Relaxed surfaces of Na2Ca2SiTe (R-3m)

Miller indices refer to the conventional cell with roughly a = 5.0 Å, c = 24.8 Å. A slab's termination, or an adsorbate's site, needn't be the most stable one. Unless it was free, the lattice is the bulk crystal's, which may come from another functional.

A (01-12) slab (6 Ca, 6 Na, 3 Si and 3 Te atoms), relaxed in r2SCAN+rVV10:
18
Lattice="5.0277 0 0 0 8.9261 0 0 0 25.3354" pbc="T T F"
Na 2.514 4.828 7.375
Ca 0 8.876 7.689
Te 0 3.07 8.345
Si 2.514 7.551 8.627
Na 2.514 1.607 9.513
Ca 0 6.018 9.632
Na 0 3.15 11.598
Ca 2.514 7.555 11.645
Te 2.514 1.631 12.668
Si 0 6.094 12.668
Na 0 0.112 13.737
Ca 2.514 4.634 13.69
Ca 0 6.17 15.703
Na 2.514 1.656 15.822
Si 2.514 4.637 16.709
Te 0 0.192 16.99
Ca 0 3.312 17.646
Na 2.514 7.361 17.96

A (01-12) slab with H added as an adsorbate (12 Ca, 1 H, 12 Na, 6 Si and 6 Te atoms), relaxed in r2SCAN+rVV10 with the first 20 atoms held:
37
Lattice="-10.0555 0 0 -5.0277 -8.9261 0 0 0 25.3354" pbc="T T F"
Na -7.542 -4.098 6.125
Na -2.514 -4.098 6.125
Ca -10.055 -0.05 6.439
Ca -5.028 -0.05 6.439
Te -10.055 -5.856 7.095
Te -5.028 -5.856 7.095
Si -7.542 -1.375 7.377
Si -2.514 -1.375 7.377
Na -12.569 -7.319 8.263
Na -7.542 -7.319 8.263
Ca -10.055 -2.908 8.382
Ca -5.028 -2.908 8.382
Na -10.055 -5.776 10.348
Na -5.028 -5.776 10.348
Ca -7.542 -1.371 10.395
Ca -2.514 -1.371 10.395
Te -12.569 -7.295 11.418
Te -7.542 -7.295 11.418
Si -10.055 -2.832 11.418
Si -5.028 -2.832 11.418
Ca -7.543 -4.306 12.404
Ca -2.512 -4.294 12.369
Na -10.031 -8.813 12.465
Na -5.054 -8.811 12.462
Ca -9.973 -2.706 14.432
Ca -5.11 -2.711 14.435
Na -12.575 -7.3 14.532
Na -7.544 -7.296 14.535
Si -2.515 -4.205 15.442
Si -7.543 -4.273 15.455
Te -10.085 -8.7 15.744
Te -5.004 -8.699 15.746
Ca -10.017 -5.595 16.381
Ca -5.077 -5.597 16.387
H -12.545 -5.437 16.448
Na -2.515 -1.427 16.748
Na -7.543 -1.569 16.836

A (01-12) slab with H added as an adsorbate (12 Ca, 1 H, 12 Na, 6 Si and 6 Te atoms), relaxed in r2SCAN+rVV10 with the first 20 atoms held:
37
Lattice="-10.0555 0 0 -5.0277 -8.9261 0 0 0 25.3354" pbc="T T F"
Na -7.542 -4.098 6.125
Na -2.514 -4.098 6.125
Ca -10.055 -0.05 6.439
Ca -5.028 -0.05 6.439
Te -10.055 -5.856 7.095
Te -5.028 -5.856 7.095
Si -7.542 -1.375 7.377
Si -2.514 -1.375 7.377
Na -12.569 -7.319 8.263
Na -7.542 -7.319 8.263
Ca -10.055 -2.908 8.382
Ca -5.028 -2.908 8.382
Na -10.055 -5.776 10.348
Na -5.028 -5.776 10.348
Ca -7.542 -1.371 10.395
Ca -2.514 -1.371 10.395
Te -12.569 -7.295 11.418
Te -7.542 -7.295 11.418
Si -10.055 -2.832 11.418
Si -5.028 -2.832 11.418
Ca -7.544 -4.315 12.424
Ca -2.525 -4.283 12.369
Na -10.047 -8.808 12.471
Na -5.033 -8.809 12.454
Ca -5.041 -2.776 14.429
Ca -9.971 -2.733 14.441
Na -7.542 -7.287 14.524
Na -12.54 -7.335 14.561
Si -2.458 -4.338 15.426
Si -7.514 -4.295 15.467
Te -10.028 -8.762 15.75
Te -4.998 -8.752 15.731
Ca -5.057 -5.66 16.375
H -3.587 -3.711 16.369
Ca -9.938 -5.65 16.485
Na -2.464 -1.49 16.712
Na -7.501 -1.607 16.814

A (01-12) slab with H added as an adsorbate (12 Ca, 1 H, 12 Na, 6 Si and 6 Te atoms, net moment 1 μB), relaxed in r2SCAN+rVV10 with the first 20 atoms held:
37
Lattice="-10.0555 0 0 -5.0277 -8.9261 0 0 0 25.3354" pbc="T T F"
Na -7.542 -4.098 6.125
Na -2.514 -4.098 6.125
Ca -10.055 -0.05 6.439
Ca -5.028 -0.05 6.439
Te -10.055 -5.856 7.095
Te -5.028 -5.856 7.095
Si -7.542 -1.375 7.377
Si -2.514 -1.375 7.377
Na -12.569 -7.319 8.263
Na -7.542 -7.319 8.263
Ca -10.055 -2.908 8.382
Ca -5.028 -2.908 8.382
Na -10.055 -5.776 10.348
Na -5.028 -5.776 10.348
Ca -7.542 -1.371 10.395
Ca -2.514 -1.371 10.395
Te -12.569 -7.295 11.418
Te -7.542 -7.295 11.418
Si -10.055 -2.832 11.418
Si -5.028 -2.832 11.418
Ca -7.522 -4.295 12.43
Ca -2.531 -4.308 12.438
Na -10.056 -8.826 12.463
Na -5.025 -8.807 12.487
Ca -4.995 -2.774 14.436
Na -12.557 -7.277 14.542
Ca -10.058 -2.779 14.452
Na -7.526 -7.29 14.555
Si -7.535 -4.309 15.465
Si -2.495 -4.298 15.455
Te -5.011 -8.764 15.736
Te -10.033 -8.74 15.73
Ca -4.979 -5.653 16.326
H -8.817 -3.676 16.332
Ca -10.076 -5.625 16.391
Na -2.484 -1.597 16.725
Na -7.514 -1.513 16.655

A (01-12) slab with H added as an adsorbate (12 Ca, 1 H, 12 Na, 6 Si and 6 Te atoms, net moment 1 μB), relaxed in r2SCAN+rVV10 with the first 20 atoms held:
37
Lattice="-10.0555 0 0 -5.0277 -8.9261 0 0 0 25.3354" pbc="T T F"
Na -7.542 -4.098 6.125
Na -2.514 -4.098 6.125
Ca -10.055 -0.05 6.439
Ca -5.028 -0.05 6.439
Te -10.055 -5.856 7.095
Te -5.028 -5.856 7.095
Si -7.542 -1.375 7.377
Si -2.514 -1.375 7.377
Na -12.569 -7.319 8.263
Na -7.542 -7.319 8.263
Ca -10.055 -2.908 8.382
Ca -5.028 -2.908 8.382
Na -10.055 -5.776 10.348
Na -5.028 -5.776 10.348
Ca -7.542 -1.371 10.395
Ca -2.514 -1.371 10.395
Te -12.569 -7.295 11.418
Te -7.542 -7.295 11.418
Si -10.055 -2.832 11.418
Si -5.028 -2.832 11.418
Ca -7.542 -4.29 12.41
Ca -2.514 -4.248 12.416
Na -10.037 -8.855 12.476
Na -5.047 -8.856 12.475
Na -12.568 -7.276 14.418
Ca -9.972 -2.829 14.524
Ca -5.111 -2.828 14.523
Na -7.542 -7.28 14.692
Si -2.514 -4.151 15.344
Si -7.541 -4.474 15.552
Te -10.056 -8.766 15.653
Te -5.027 -8.765 15.653
Ca -4.54 -5.773 16.65
Na -2.515 -1.514 16.61
Ca -10.545 -5.775 16.652
Na -7.541 -0.047 17.333
H -12.567 -6.749 17.653
